Relaxed structures: BaHfP2O8

In BaHfP2O8, every P atom was replaced by N, As or Sb. Each began in the structure of BaHfP2O8, and the atoms and the lattice relaxed within its symmetry.

BaHfP2O8 (P-3m1), relaxed in SCAN (VASP):
{"group": "P-3m1", "cell": {"a": 5.237, "c": 7.503}, "sites": [["Ba", "1a", 0, 0, 0], ["Hf", "1b", 0, 0, 0.5], ["O", "2d", "1/3", "2/3", 0.0586], ["O", "6i", 0.175, 0.35, 0.3313], ["P", "2d", "1/3", "2/3", 0.2586]]}

BaHfN2O8 (P-3m1), unstable to distortion according to a learned potential, relaxed in PBEsol (VASP):
{"group": "P-3m1", "cell": {"a": 4.94, "c": 7.472}, "sites": [["Ba", "1a", 0, 0, 0], ["Hf", "1b", 0, 0, 0.5], ["N", "2d", "1/3", "2/3", 0.262], ["O", "2d", "1/3", "2/3", 0.0858], ["O", "6i", 0.1819, 0.3637, 0.3262]]}

BaHfN2O8 (P-3m1), unstable to distortion according to a learned potential, relaxed in SCAN (VASP):
{"group": "P-3m1", "cell": {"a": 4.936, "c": 7.527}, "sites": [["Ba", "1a", 0, 0, 0], ["Hf", "1b", 0, 0, 0.5], ["N", "2d", "1/3", "2/3", 0.2655], ["O", "2d", "1/3", "2/3", 0.0896], ["O", "6i", 0.182, 0.3639, 0.3283]]}

BaHfAs2O8 (P-3m1), relaxed in SCAN (VASP):
{"group": "P-3m1", "cell": {"a": 5.48, "c": 7.425}, "sites": [["As", "2d", "1/3", "2/3", 0.247], ["Ba", "1a", 0, 0, 0], ["Hf", "1b", 0, 0, 0.5], ["O", "2d", "1/3", "2/3", 0.0231], ["O", "6i", 0.1662, 0.3324, 0.3272]]}

BaHfSb2O8 (P-3m1), relaxed in SCAN (VASP):
{"group": "P-3m1", "cell": {"a": 5.783, "c": 7.305}, "sites": [["Ba", "1a", 0, 0, 0], ["Hf", "1b", 0, 0, 0.5], ["O", "2d", "1/3", "2/3", 0.9808], ["O", "6i", 0.1576, 0.3152, 0.3235], ["Sb", "2d", "1/3", "2/3", 0.2348]]}

BaHfAs2O8 (P-3m1), held on the lattice of BaHfP2O8, relaxed in r2SCAN (VASP) (doubtful: two programs disagree under PBEsol):
{"group": "P-3m1", "cell": {"a": 5.249, "c": 7.491}, "sites": [["As", "2d", "1/3", "2/3", 0.2344], ["Ba", "1a", 0, 0, 0], ["Hf", "1b", 0, 0, 0.5], ["O", "2d", "1/3", "2/3", 0.0124], ["O", "6i", 0.1639, 0.3278, 0.3198]]}

BaHfAs2O8 (P-3m1), held on the lattice of BaHfP2O8, relaxed in PBEsol (VASP) (doubtful: two programs disagree under PBEsol):
{"group": "P-3m1", "cell": {"a": 5.253, "c": 7.426}, "sites": [["As", "2d", "1/3", "2/3", 0.2302], ["Ba", "1a", 0, 0, 0], ["Hf", "1b", 0, 0, 0.5], ["O", "2d", "1/3", "2/3", 0.0047], ["O", "6i", 0.1629, 0.3258, 0.3175]]}

BaHfAs2O8 (P-3m1), held on the lattice of BaHfP2O8, relaxed in SCAN (VASP) (doubtful: a control may not isolate what it is meant to, or may not be quite as described):
{"group": "P-3m1", "cell": {"a": 5.234, "c": 7.366}, "sites": [["As", "2d", "1/3", "2/3", 0.2309], ["Ba", "1a", 0, 0, 0], ["Hf", "1b", 0, 0, 0.5], ["O", "2d", "1/3", "2/3", 0.0051], ["O", "6i", 0.1639, 0.3279, 0.3185]]}
